Relaxed structures: P63/mmc Nb4AlC3(0001) on Fm-3m SrCl2(111)

7 cells of Nb4AlC3(0001) on 3 of SrCl2(111), with [5-4-10] along [1-21]; the film is strained by +2.8% and +2.8% in the plane and −2.2% along its normal. The learned potential PET-MAD placed the film on the substrate, for up to three pairs of terminations. DFT then relaxed up to 6 Å on each side of the interface, with the rest of the substrate held and the rest of the film rigid, and the same atoms of each slab alone.

The interface (7 Al, 21 C, 30 Cl, 28 Nb and 15 Sr atoms), relaxed in r2SCAN+rVV10:
101
Lattice="0 8.5269 0 -7.3845 -4.2634 0 0 0 43.2" pbc="T T F"
Cl -4.921 -2.839 6.595
Cl -7.383 1.424 6.595
Cl -2.46 1.424 6.595
Sr -4.925 2.84 7.698
Sr -0.002 2.84 7.698
Sr -2.464 7.103 7.698
Cl -4.922 0.001 8.697
Cl 0.001 0.001 8.697
Cl -2.461 4.264 8.697
Cl -2.463 -1.422 10.695
Cl -4.925 2.842 10.695
Cl -0.002 2.842 10.695
Sr -4.923 0 11.695
Sr 0 0 11.695
Sr -2.462 4.263 11.695
Cl -4.923 -2.842 12.7
Cl -2.462 1.421 12.7
Cl 0 5.685 12.7
Cl -4.923 0 14.71
Cl 0 0 14.71
Cl -2.462 4.263 14.71
Sr -4.923 -2.842 15.714
Sr -2.462 1.421 15.714
Sr 0 5.685 15.714
Cl -2.462 -1.421 16.719
Cl -4.923 2.842 16.719
Cl 0 2.842 16.719
Cl -4.923 -2.842 18.729
Cl -2.462 1.421 18.729
Cl 0 5.685 18.729
Sr -2.462 -1.421 19.734
Sr -4.923 2.842 19.734
Sr 0 2.842 19.734
Cl -4.867 0.012 20.724
Cl -0.04 0.043 20.723
Cl -2.48 4.208 20.723
Cl -7.284 -1.301 22.757
Cl -5.081 2.871 22.754
Cl -2.413 6.957 22.756
Sr -4.842 -0.005 23.727
Sr -0.039 0.075 23.724
Sr -2.514 4.194 23.725
Cl -2.464 1.421 24.264
Cl -4.926 -2.844 24.96
Cl -0.002 5.691 25.087
Nb -2.466 1.425 26.92
Nb -6.644 -2.275 27.034
Nb -3.579 -1.632 27.037
Nb -4.553 3.917 27.039
Nb -5.664 0.821 27.067
Nb -1.389 4.501 27.068
Nb -0.339 7.485 27.07
C -7.024 -0.422 28.144
C -3.856 0.224 28.117
C -0.72 0.82 28.114
C -5.961 2.67 28.144
C -2.805 3.237 28.116
C -1.782 6.302 28.144
C -4.921 -2.839 28.189
Nb -5.269 -1.017 29.438
Nb -2.104 -0.396 29.406
Nb -4.217 2.029 29.405
Nb -1.05 2.647 29.408
Nb -6.319 4.469 29.444
Nb -3.158 5.086 29.44
Nb -7.373 1.429 29.479
C -2.458 1.423 30.743
C -6.68 -2.231 30.757
C -3.51 -1.62 30.755
C -5.621 0.82 30.757
C -4.568 3.858 30.757
C -1.398 4.465 30.759
C -0.354 7.513 30.757
Nb -7.026 -0.407 32.059
Nb -3.861 0.202 32.059
Nb -0.696 0.812 32.059
Nb -5.971 2.639 32.059
Nb -2.806 3.248 32.059
Nb -4.916 5.684 32.059
Nb -1.751 6.293 32.059
C -5.266 -1.016 33.342
C -2.101 -0.407 33.342
C -7.376 1.421 33.342
C -4.211 2.03 33.342
C -1.046 2.639 33.342
C -6.321 4.466 33.342
C -3.156 5.075 33.342
Nb -6.674 -2.233 34.48
Nb -3.509 -1.624 34.48
Nb -5.619 0.812 34.48
Nb -2.454 1.421 34.48
Nb -4.564 3.857 34.48
Nb -1.399 4.466 34.48
Nb -0.344 7.512 34.48
Al -7.026 -0.416 36.649
Al -3.861 0.193 36.649
Al -0.697 0.802 36.649
Al -5.971 2.629 36.649
Al -2.807 3.238 36.649
Al -4.916 5.674 36.649
Al -1.752 6.283 36.649

The strained slab of P63/mmc Nb4AlC3(0001) alone (7 Al, 21 C and 28 Nb atoms), relaxed in r2SCAN+rVV10:
56
Lattice="0 8.5269 0 -7.3845 -4.2634 0 0 0 23.04" pbc="T T F"
Nb -6.684 -2.242 6.705
Nb -3.519 -1.633 6.705
Nb -5.629 0.803 6.705
Nb -2.464 1.412 6.705
Nb -4.574 3.849 6.705
Nb -1.409 4.457 6.705
Nb -0.354 7.503 6.705
C -7.032 -0.408 7.794
C -3.868 0.201 7.794
C -0.703 0.81 7.794
C -5.977 2.637 7.794
C -2.813 3.246 7.794
C -4.923 5.682 7.794
C -1.758 6.291 7.794
Nb -5.268 -1.017 9.105
Nb -2.103 -0.408 9.105
Nb -7.378 1.419 9.105
Nb -4.213 2.029 9.105
Nb -1.048 2.638 9.105
Nb -6.323 4.465 9.105
Nb -3.159 5.074 9.105
C -6.683 -2.234 10.427
C -3.518 -1.625 10.427
C -5.628 0.811 10.427
C -2.463 1.42 10.427
C -4.573 3.857 10.427
C -1.409 4.466 10.427
C -0.354 7.511 10.427
Nb -4.924 -2.839 11.723
Nb -7.034 -0.403 11.723
Nb -3.869 0.206 11.723
Nb -0.704 0.815 11.723
Nb -5.979 2.642 11.723
Nb -2.814 3.251 11.723
Nb -1.759 6.297 11.723
C -5.274 -1.012 13.006
C -2.11 -0.403 13.006
C -4.219 2.033 13.006
C -1.055 2.642 13.006
C -6.329 4.469 13.006
C -3.164 5.078 13.006
C 0 5.688 13.006
Nb -6.682 -2.23 14.144
Nb -3.517 -1.621 14.144
Nb -5.627 0.816 14.144
Nb -2.462 1.425 14.144
Nb -4.572 3.861 14.144
Nb -1.408 4.47 14.144
Nb -0.353 7.515 14.144
Al -7.035 -0.413 16.313
Al -3.87 0.196 16.313
Al -0.705 0.805 16.313
Al -5.98 2.633 16.313
Al -2.815 3.242 16.313
Al -4.925 5.678 16.313
Al -1.76 6.287 16.313

The interface (7 Al, 21 C, 30 Cl, 28 Nb and 15 Sr atoms), relaxed in r2SCAN+rVV10:
101
Lattice="0 8.5269 0 -7.3845 -4.2634 0 0 0 44.8" pbc="T T F"
Cl -4.921 -2.839 7.282
Cl -7.383 1.424 7.282
Cl -2.46 1.424 7.282
Sr -4.925 2.84 8.384
Sr -0.002 2.84 8.384
Sr -2.464 7.103 8.384
Cl -4.922 0.001 9.384
Cl 0.001 0.001 9.384
Cl -2.461 4.264 9.384
Cl -2.463 -1.422 11.381
Cl -4.925 2.842 11.381
Cl -0.002 2.842 11.381
Sr -4.923 0 12.381
Sr 0 0 12.381
Sr -2.462 4.263 12.381
Cl -4.923 -2.842 13.386
Cl -2.462 1.421 13.386
Cl 0 5.685 13.386
Cl -4.923 0 15.396
Cl 0 0 15.396
Cl -2.462 4.263 15.396
Sr -4.923 -2.842 16.401
Sr -2.462 1.421 16.401
Sr 0 5.685 16.401
Cl -2.462 -1.421 17.406
Cl -4.923 2.842 17.406
Cl 0 2.842 17.406
Cl -4.923 -2.842 19.415
Cl -2.462 1.421 19.415
Cl 0 5.685 19.415
Sr -2.462 -1.421 20.42
Sr -4.923 2.842 20.42
Sr 0 2.842 20.42
Cl -4.928 -0.068 21.445
Cl -0.055 0.036 21.443
Cl -2.401 4.292 21.447
Cl -4.925 2.841 23.28
Cl -2.461 7.104 23.525
Cl 0 2.836 23.597
Sr -4.889 -0.072 24.49
Sr -0.071 -0.005 24.488
Sr -2.414 4.327 24.5
Cl -6.947 1.633 25.638
Cl -2.881 1.693 25.642
Cl -4.956 5.185 25.641
Al -5.263 -0.735 27.879
Al -0.47 0.673 27.888
Al -3.495 1.382 27.943
Al -6.924 2.352 27.937
Al -1.645 4.31 27.883
Al -4.342 4.822 27.938
Al -2.459 7.103 27.874
Nb 0.001 2.851 29.983
Nb -4.204 -2.036 30.115
Nb -2.132 0.4 30.114
Nb -5.286 1.036 30.072
Nb -3.175 3.441 30.083
Nb -6.313 4.072 30.08
Nb -1.056 5.92 30.111
C -6 -2.621 31.224
C -7.036 0.394 31.223
C -1.745 2.252 31.224
C -3.893 -0.191 31.28
C -4.927 2.845 31.251
C -2.811 5.264 31.28
C -0.692 7.738 31.28
Nb -5.633 -0.804 32.512
Nb -0.337 1.035 32.515
Nb -3.515 1.631 32.535
Nb -6.668 2.242 32.529
Nb -1.389 4.053 32.516
Nb -4.565 4.668 32.536
Nb -2.45 7.11 32.56
C -4.222 -2.025 33.844
C -2.112 0.412 33.844
C -5.277 1.021 33.844
C -0.003 2.848 33.844
C -3.167 3.457 33.844
C -6.332 4.066 33.844
C -1.057 5.893 33.844
Nb -5.981 -2.63 35.119
Nb -3.871 -0.194 35.119
Nb -7.035 0.415 35.119
Nb -1.761 2.243 35.119
Nb -4.926 2.852 35.119
Nb -2.816 5.288 35.119
Nb -0.706 7.724 35.119
C -2.465 -1.414 36.45
C -5.629 -0.805 36.45
C -0.355 1.022 36.45
C -3.519 1.631 36.45
C -6.684 2.24 36.45
C -1.41 4.068 36.45
C -4.574 4.677 36.45
Nb -4.222 -2.023 37.524
Nb -2.112 0.413 37.524
Nb -5.277 1.022 37.524
Nb -0.002 2.849 37.524
Nb -3.167 3.458 37.524
Nb -6.332 4.067 37.524
Nb -1.057 5.894 37.524

The strained slab of P63/mmc Nb4AlC3(0001) alone (7 Al, 21 C and 28 Nb atoms), relaxed in r2SCAN+rVV10:
56
Lattice="0 8.5269 0 -7.3845 -4.2634 0 0 0 23.04" pbc="T T F"
Al -5.631 -0.823 6.701
Al -0.356 1.004 6.701
Al -3.521 1.613 6.701
Al -6.686 2.222 6.701
Al -1.411 4.049 6.701
Al -4.576 4.659 6.701
Al -2.466 7.095 6.701
Nb -4.227 -2.03 8.875
Nb -2.117 0.406 8.875
Nb -5.282 1.015 8.875
Nb -0.007 2.842 8.875
Nb -3.172 3.451 8.875
Nb -6.337 4.06 8.875
Nb -1.062 5.888 8.875
C -5.985 -2.64 10.049
C -3.875 -0.204 10.049
C -7.04 0.405 10.049
C -1.766 2.232 10.049
C -4.93 2.841 10.049
C -2.82 5.278 10.049
C -0.711 7.714 10.049
Nb -2.456 -1.414 11.325
Nb -5.621 -0.805 11.325
Nb -0.346 1.022 11.325
Nb -3.511 1.631 11.325
Nb -6.676 2.24 11.325
Nb -1.401 4.068 11.325
Nb -4.566 4.677 11.325
C -4.222 -2.03 12.634
C -2.112 0.407 12.634
C -5.277 1.016 12.634
C -0.003 2.843 12.634
C -3.167 3.452 12.634
C -6.332 4.061 12.634
C -1.057 5.888 12.634
Nb -5.981 -2.635 13.909
Nb -3.871 -0.199 13.909
Nb -7.035 0.41 13.909
Nb -1.761 2.238 13.909
Nb -4.926 2.847 13.909
Nb -2.816 5.283 13.909
Nb -0.706 7.719 13.909
C -2.465 -1.419 15.241
C -5.629 -0.81 15.241
C -0.355 1.017 15.241
C -3.519 1.626 15.241
C -6.684 2.236 15.241
C -1.41 4.063 15.241
C -4.574 4.672 15.241
Nb -4.222 -2.028 16.314
Nb -2.112 0.408 16.314
Nb -5.277 1.017 16.314
Nb -0.002 2.844 16.314
Nb -3.167 3.453 16.314
Nb -6.332 4.062 16.314
Nb -1.057 5.889 16.314
